Relaxed surfaces of CuGa2O4 (Imma)

Miller indices refer to the conventional cell with roughly a = 5.7 Å, b = 5.9 Å, c = 8.9 Å. A slab's termination, or an adsorbate's site, needn't be the most stable one. Unless it was free, the lattice is the bulk crystal's, which may come from another functional.

A (001) slab (12 Cu, 24 Ga and 48 O atoms), relaxed in r2SCAN:
84
Lattice="8.0994 0 0 0.1558 8.0998 0 0 0 27.2161" pbc="T T F"
O 2.288 0.046 6.978
O 7.779 1.883 6.978
O 6.416 4.096 6.978
O 3.806 5.933 6.978
Ga 0.984 0.965 7.595
Ga 5.111 5.015 7.595
Ga 7.097 2.99 8.194
Ga 3.125 7.039 8.194
O 1.989 1.994 9.099
O 4.106 3.985 9.099
O 6.116 6.044 9.098
O 8.234 8.035 9.099
Cu 4.008 1.986 9.157
Cu 2.087 3.993 9.157
Cu 8.135 6.036 9.156
Cu 6.215 8.043 9.156
O 4.094 0.023 9.362
O 5.972 1.906 9.362
O 0.123 4.073 9.362
O 2 5.956 9.362
Ga 0.983 0.964 10.35
Ga 5.111 5.014 10.35
Ga 6.047 1.967 11.401
O 8.007 2.054 11.351
O 6.187 3.925 11.351
Ga 8.147 4.012 11.401
Ga 2.075 6.017 11.401
O 4.035 6.104 11.351
O 2.215 7.975 11.351
Ga 4.175 8.062 11.401
O 5.98 0.003 11.513
O 4.087 1.925 11.512
O 2.008 4.053 11.512
O 0.115 5.975 11.513
Ga 3.047 2.989 12.644
Ga 7.175 7.039 12.644
O 6.119 2.032 13.457
O 8.075 3.946 13.457
O 2.147 6.082 13.457
O 4.103 7.996 13.457
Cu 8.094 1.973 13.604
Cu 6.1 4.006 13.605
Cu 4.122 6.023 13.604
Cu 2.128 8.056 13.605
O 0.002 0.004 13.757
O 1.965 1.925 13.757
O 4.13 4.054 13.757
O 6.092 5.975 13.757
Ga 5.033 0.964 14.563
Ga 1.061 5.014 14.564
O 3.995 2.027 15.699
O 2.1 3.951 15.7
O 8.122 6.077 15.7
O 6.227 8.001 15.7
Ga 2.035 1.988 15.817
Ga 4.06 3.991 15.817
Ga 6.162 6.038 15.817
Ga 8.187 8.041 15.817
O 1.892 0.03 15.862
O 0.075 1.898 15.862
O 6.02 4.08 15.862
O 4.203 5.948 15.862
Ga 7.097 2.989 16.858
Ga 3.125 7.039 16.858
O 2.114 2.053 17.853
O 3.981 3.925 17.853
O 6.241 6.103 17.854
O 8.108 7.975 17.854
Cu 4.082 1.959 18.051
O 6.094 1.962 18.112
Cu 2.013 4.019 18.05
O 8.1 4.017 18.112
O 2.122 6.012 18.112
Cu 8.209 6.009 18.05
O 4.128 8.067 18.112
Cu 6.141 8.069 18.051
Ga 0.984 0.965 19.011
Ga 5.111 5.014 19.01
Ga 7.097 2.99 19.621
Ga 3.126 7.039 19.621
O 0.302 2.068 20.231
O 5.793 3.911 20.231
O 4.429 6.117 20.231
O 1.822 7.962 20.231

A (001) slab (12 Cu, 24 Ga and 48 O atoms), relaxed in r2SCAN with the first 28 atoms held:
84
Lattice="8.0994 0 0 0.1558 8.0998 0 0 0 26.4121" pbc="T T F"
Ga 5.082 1.012 11.429
Ga 1.11 5.062 11.429
O 4.031 2.083 12.537
O 2.16 3.991 12.537
O 8.159 6.133 12.537
O 6.288 8.041 12.537
Ga 0 0 12.656
Ga 2.064 2.025 12.656
Ga 4.127 4.049 12.656
Ga 6.192 6.075 12.656
O 1.966 0.06 12.772
O 0.097 1.965 12.772
O 6.094 4.11 12.772
O 4.225 6.015 12.772
Ga 7.145 3.037 13.875
Ga 3.174 7.087 13.875
O 2.127 2.087 14.686
O 4.065 3.988 14.686
O 6.254 6.137 14.686
O 8.192 8.038 14.686
Cu 6.071 0.004 14.831
Cu 4.092 2.021 14.831
Cu 2.099 4.054 14.831
Cu 0.121 6.071 14.831
O 4.109 0.058 14.983
O 6.054 1.967 14.983
O 0.137 4.108 14.983
O 2.082 6.017 14.983
Ga 1.032 1.012 6.814
Ga 5.159 5.062 6.814
O 8.036 2.13 8.106
O 6.255 3.945 8.106
O 4.064 6.18 8.106
O 2.283 7.995 8.106
O 5.993 0.084 8.316
O 4.17 1.941 8.316
O 2.021 4.134 8.316
O 0.199 5.991 8.316
Ga 6.115 2.027 8.405
Ga 8.176 4.048 8.405
Ga 2.143 6.077 8.405
Ga 4.204 8.098 8.405
Ga 3.096 3.037 9.398
Ga 7.223 7.087 9.398
O 6.179 2.089 10.359
O 8.112 3.986 10.359
O 2.207 6.139 10.359
O 4.14 8.035 10.359
Cu 2.006 0.019 10.459
Cu 0.057 2.006 10.459
Cu 6.134 4.069 10.459
Cu 4.185 6.056 10.459
O 0.046 0.046 10.565
O 2.017 1.979 10.565
O 4.174 4.095 10.565
O 6.145 6.029 10.565
Ga 1.032 1.012 15.794
Ga 5.159 5.062 15.794
O 8.078 2.087 16.842
O 6.213 3.988 16.842
O 4.106 6.136 16.842
O 2.241 8.038 16.842
Ga 6.12 2.032 17.042
Ga 8.171 4.043 17.042
Ga 2.148 6.081 17.042
Ga 4.199 8.093 17.042
O 6.007 0.069 17.172
O 4.156 1.956 17.172
O 2.036 4.119 17.172
O 0.184 6.006 17.172
Ga 3.096 3.037 18.297
Ga 7.223 7.087 18.297
O 6.315 2.223 19.027
O 7.976 3.852 19.027
O 2.343 6.273 19.027
O 4.004 7.902 19.027
Cu 2.014 0.012 19.182
Cu 0.05 2.013 19.182
Cu 6.141 4.061 19.182
Cu 4.178 6.063 19.182
O 0.126 0.124 19.273
O 1.937 1.901 19.273
O 4.254 4.174 19.273
O 6.065 5.951 19.273

A (100) slab (16 Cu, 32 Ga and 64 O atoms), relaxed in r2SCAN:
112
Lattice="8.7174 0 0 0 11.5652 0 0 0 25.496" pbc="T T F"
O 4.789 2.341 7.169
O 4.789 8.124 7.169
Cu 6.165 1.077 7.434
O 4.598 5.658 7.414
Cu 6.165 6.86 7.434
O 4.598 11.44 7.415
O 7.707 2.402 7.725
O 7.707 8.184 7.724
O 7.556 5.583 7.795
O 7.556 11.366 7.795
Ga 4.391 3.959 7.945
Ga 4.391 9.742 7.945
Ga 3.44 1.319 8.109
Ga 3.44 7.101 8.109
O 1.827 0.384 8.277
O 1.827 6.167 8.277
Ga 0.12 1.052 8.394
O 2.75 3.264 8.399
Ga 0.12 6.834 8.394
O 2.75 9.046 8.399
Ga 7.447 3.969 8.641
Ga 7.447 9.751 8.641
O 5.66 3.756 9.48
O 5.66 9.538 9.48
Cu 2.051 4.504 9.612
Cu 2.051 10.286 9.612
O 4.14 1.09 9.87
O 4.14 6.873 9.87
O 8.573 4.293 10.079
O 8.573 10.076 10.079
O 8.594 1.434 10.183
O 8.594 7.217 10.183
Cu 5.846 1.757 10.314
Cu 5.846 7.54 10.314
O 2.01 3.008 11.153
O 1.905 5.683 11.225
O 2.011 8.79 11.153
O 1.905 11.465 11.225
Ga 3.003 1.426 11.275
Ga 5.705 4.375 11.311
Ga 3.003 7.209 11.275
Ga 5.705 10.158 11.311
Ga 8.614 0.008 11.401
O 6.573 0.203 11.354
Ga 0.024 2.886 11.412
Ga 8.614 5.791 11.401
O 6.573 5.986 11.354
Ga 0.024 8.669 11.412
O 6.753 2.834 11.598
O 6.753 8.617 11.598
Cu 2.218 4.335 12.564
Cu 2.218 10.118 12.564
O 4.478 4.32 12.675
O 8.52 4.386 12.733
O 4.478 10.103 12.675
O 8.52 10.169 12.733
O 4.161 1.402 12.763
O 0.12 1.468 12.821
O 4.161 7.185 12.763
O 0.12 7.251 12.821
Cu 6.577 1.453 12.932
Cu 6.577 7.236 12.932
O 2.394 2.954 13.898
O 2.394 8.737 13.898
Ga 4.382 2.902 14.084
O 2.214 5.585 14.142
Ga 4.255 5.78 14.095
Ga 4.382 8.685 14.084
O 2.215 11.368 14.142
Ga 4.256 11.563 14.095
Ga 1.347 1.413 14.185
Ga 7.362 4.363 14.221
Ga 1.346 7.196 14.185
Ga 7.362 10.145 14.221
O 6.264 0.106 14.271
O 6.369 2.781 14.343
O 6.264 5.888 14.271
O 6.369 8.563 14.343
Cu 1.487 4.032 15.182
Cu 1.487 9.814 15.182
O 4.235 4.354 15.313
O 4.235 10.137 15.313
O 4.215 1.495 15.417
O 4.215 7.278 15.417
O 8.499 4.698 15.626
O 8.499 10.481 15.626
Cu 6.41 1.285 15.884
Cu 6.41 7.067 15.884
O 1.301 2.033 16.016
O 1.301 7.815 16.016
Ga 3.089 1.82 16.855
Ga 3.089 7.602 16.855
O 7.109 2.525 17.097
Ga 4.478 4.737 17.102
O 7.109 8.307 17.097
Ga 4.478 10.52 17.101
O 6.186 5.404 17.219
O 6.186 11.187 17.219
Ga 7.799 4.47 17.387
Ga 7.799 10.252 17.387
Ga 0.032 1.829 17.551
Ga 0.032 7.612 17.551
O 3.198 0.205 17.701
O 3.198 5.988 17.701
O 3.348 3.387 17.772
O 3.348 9.169 17.771
O 0.239 0.131 18.081
Cu 1.806 4.711 18.062
O 0.24 5.913 18.082
Cu 1.806 10.494 18.062
O 0.43 3.447 18.327
O 0.43 9.23 18.327

A (121) slab (20 Cu, 40 Ga and 80 O atoms), relaxed in r2SCAN:
140
Lattice="9.9884 0 0 -2.7034 11.5895 0 0 0 26.4908" pbc="T T F"
O -0.816 4.476 7.408
Cu -0.608 8.831 7.394
O -0.05 1.289 7.524
O -1.683 7.243 7.548
O -2.172 9.922 7.615
O 3.957 4.235 7.694
O 2.708 9.997 7.692
O 4.614 1.244 7.821
O 3.222 6.968 7.854
Ga -0.323 2.93 8.106
Cu 3.146 2.382 8.208
Cu 1.863 8.192 8.244
Ga 5.538 4.844 8.32
Ga 7.007 8.318 8.346
Ga 4.284 10.572 8.337
Ga 2.547 5.276 8.415
Ga 1.374 11.151 8.442
Ga -0.858 5.881 8.519
Ga -2.113 11.551 8.543
O 1.593 3.55 8.748
O 5.917 6.593 8.792
O 0.455 9.448 8.825
O 2.391 0.54 8.94
O 7.26 0.629 8.919
O 0.953 6.422 8.936
O 5.433 9.27 8.896
O 6.625 3.6 8.961
Cu 5.718 1.745 9.354
Cu 4.27 7.446 9.45
O 9.2 2.912 9.997
O 7.729 8.578 10.127
O 4.107 2.533 10.21
O 3.241 5.434 10.22
O 8.272 5.557 10.213
O 2.731 8.326 10.234
O 6.956 11.247 10.218
O 1.988 11.293 10.256
Ga 0.927 3.387 10.542
Ga -0.509 9.152 10.473
Cu 8.157 0.847 10.646
Ga 7.507 3.719 10.654
Cu 6.735 6.608 10.749
Ga 3.212 0.888 10.78
Ga 1.822 6.685 10.8
Ga 6.127 9.485 10.828
O 6.656 1.975 11.187
Ga 4.134 4.105 11.193
Ga 2.761 9.903 11.22
O 5.249 7.727 11.261
O 1.683 1.956 11.407
O 0.882 5.015 11.426
O 0.297 7.77 11.397
O -0.46 10.766 11.397
O 5.872 4.703 11.46
O 4.532 10.409 11.467
Cu 0.56 0.043 11.934
Cu -0.819 5.85 11.963
O 8.893 0.903 12.539
O 3.952 1.16 12.589
O 8.154 3.88 12.553
O 7.531 6.695 12.632
O 2.577 6.967 12.609
O 6.787 9.66 12.661
Ga 5.729 1.704 12.817
O 3.181 3.851 12.787
O 1.822 9.648 12.809
Ga 4.351 7.474 12.934
Ga 2.342 2.083 13.243
Cu 1.655 4.991 13.247
Ga 6.638 4.988 13.245
Ga 0.946 7.891 13.243
Cu 0.302 10.785 13.246
Ga 5.286 10.782 13.246
Ga 8.929 2.509 13.554
O 1.47 0.325 13.673
O 0.11 6.122 13.695
Ga 7.552 8.279 13.67
O 6.49 0.321 13.828
O 0.714 3.01 13.882
O 5.746 3.284 13.861
O 5.123 6.1 13.935
O -0.66 8.819 13.898
O 4.384 9.078 13.955
Cu 4.102 4.136 14.518
Cu 2.723 9.943 14.546
O 7.407 5.275 15.029
O 6.044 11.16 15.024
O 2.991 2.208 15.087
O 2.408 4.964 15.07
O 1.605 8.023 15.079
O 1.045 10.802 15.094
O 8.033 2.25 15.227
Ga 0.532 0.079 15.264
Ga -0.841 5.875 15.29
O 6.623 8 15.299
Ga 7.15 0.491 15.662
Ga 1.466 3.293 15.687
Cu 6.554 3.373 15.745
Ga 0.075 9.086 15.708
Ga 5.769 6.255 15.834
Ga 2.363 6.597 15.948
Cu 5.137 9.135 15.851
Ga 3.805 0.831 16.008
O -1.402 10.276 16.229
O 0.558 1.652 16.261
O 5.007 4.42 16.273
O 0.049 4.545 16.266
O -0.821 7.444 16.277
O 3.62 10.32 16.267
O 5.552 1.405 16.361
O 4.079 7.07 16.493
Cu 9.002 2.542 17.034
Cu 7.549 8.242 17.126
O 6.646 6.381 17.528
O 0.9 9.435 17.545
O 2.838 0.524 17.648
O 7.844 0.713 17.596
O 2.34 3.548 17.552
O 6.016 9.36 17.584
O 7.359 3.391 17.701
O 1.696 6.427 17.74
Ga 2.699 10.021 17.941
Ga 4.152 4.102 17.967
Ga -0.786 10.412 18.044
Ga 6.268 1.662 18.146
Ga 0.74 4.703 18.074
Cu 1.438 1.791 18.238
Ga 7.739 5.143 18.168
Ga 6.3 11.011 18.151
Cu 0.145 7.596 18.28
Ga 3.614 7.053 18.384
O 0.07 3.014 18.631
O -1.327 8.735 18.659
O -0.667 5.749 18.794
O -2.11 11.582 18.794
O 5.446 0.063 18.867
O 4.973 2.74 18.943
O 3.337 8.694 18.963
Cu 3.881 1.165 19.071
O 4.101 5.504 19.08

A (103) slab (16 Cu, 32 Ga and 64 O atoms), relaxed in r2SCAN:
112
Lattice="9.9884 0 0 -3.35 11.0694 0 0 0 24.4849" pbc="T T F"
O 3.179 4.191 7.402
O 3.555 1.529 7.544
O 2.003 7.061 7.509
O 2.104 10.434 7.455
Cu 2.15 2.75 7.849
O 8.708 1.076 7.935
O 7.298 6.724 7.88
Cu 4.626 3.022 8.055
O 8.001 3.982 8.083
Cu 2.89 8.544 8.129
O 6.437 9.425 8.054
Ga 6.883 0.423 8.182
Ga 2.2 5.497 8.335
Ga 5.65 6.239 8.445
Ga 0.557 10.97 8.358
O 0.465 4.579 8.533
O -1.172 10.224 8.542
Ga 0.275 0.057 8.575
Ga -0.658 2.795 8.567
Ga -1.198 5.647 8.593
Ga -2.012 8.459 8.563
O 6.007 1.879 8.947
O 4.351 7.359 8.947
O 1.024 1.814 9.032
O 5.367 4.54 9.025
O -0.524 7.392 9.088
O 3.812 9.96 9.207
Cu 7.018 3.622 9.707
Cu 5.415 9.095 9.734
O 2.886 5.42 10.186
O 1.242 10.949 10.198
O 3.637 2.618 10.392
O 8.73 2.713 10.401
O 8.001 5.438 10.385
O 2.02 8.171 10.413
O 7.075 8.266 10.355
O 6.369 11 10.427
Ga 0.282 7.649 10.741
Ga 5.267 1.583 10.775
Ga 1.909 2.084 10.787
Ga 4.387 4.365 10.792
Ga 3.583 7.111 10.803
Ga 2.77 9.893 10.861
Cu -0.508 4.389 11.073
Cu -2.168 9.927 11.095
O 5.245 6.108 11.312
Ga 7.027 6.678 11.34
O 6.905 0.59 11.383
Ga 8.683 1.12 11.373
O 6.03 3.334 11.408
O 4.393 8.821 11.477
O 1.945 0.513 11.807
O 1.02 3.392 11.775
O 0.254 6.053 11.774
O -0.633 8.946 11.772
Cu 1.912 5.116 12.235
Cu 0.268 10.649 12.242
O 4.519 1.303 12.711
O 3.591 4.19 12.68
O 2.823 6.817 12.716
O 1.931 9.718 12.713
O 7.785 6.945 13.01
O 9.497 1.364 13.081
Ga 6.846 3.576 13.114
O 8.623 4.108 13.106
Ga 5.152 9.091 13.146
O 6.932 9.66 13.172
Cu 6.051 0.31 13.413
Cu 4.365 5.843 13.392
Ga -0.583 5.874 13.629
Ga 1.151 0.331 13.699
Ga 3.628 2.614 13.692
Ga 0.271 3.113 13.713
Ga 1.907 8.119 13.741
Ga -1.395 8.656 13.688
O 6.802 1.984 14.087
O 1.901 2.08 14.092
O 5.811 4.766 14.059
O 5.103 7.504 14.135
O 0.168 7.595 14.074
O 4.173 10.326 14.102
O 0.945 4.818 14.287
O -0.699 10.346 14.303
Cu 8.509 1.075 14.781
Cu 6.759 6.672 14.753
O -1.624 5.813 15.287
O 4.517 2.886 15.448
O 2.71 8.376 15.397
O 0.167 0.154 15.462
O -0.468 2.822 15.543
O -2.165 8.409 15.54
Ga 6.196 1.903 15.921
Ga 5.263 4.641 15.912
O 3.36 5.543 15.942
Ga 4.196 7.308 15.927
Ga 3.38 10.12 15.895
O 5.065 0.125 15.966
Ga 6.522 9.525 16.042
Ga 1.635 4.793 16.125
Ga -0.021 10.264 16.16
Ga 8.643 4.276 16.306
O 7.523 0.713 16.403
Cu 0.903 1.674 16.434
O 5.736 6.34 16.436
Cu -0.695 7.218 16.358
Cu 3.406 1.938 16.628
O 6.818 3.622 16.552
O 4.874 9.042 16.609
O 1.993 3.157 16.928
O 0.09 5.33 17.031
O 0.185 8.701 16.984
O 2.356 0.511 17.085
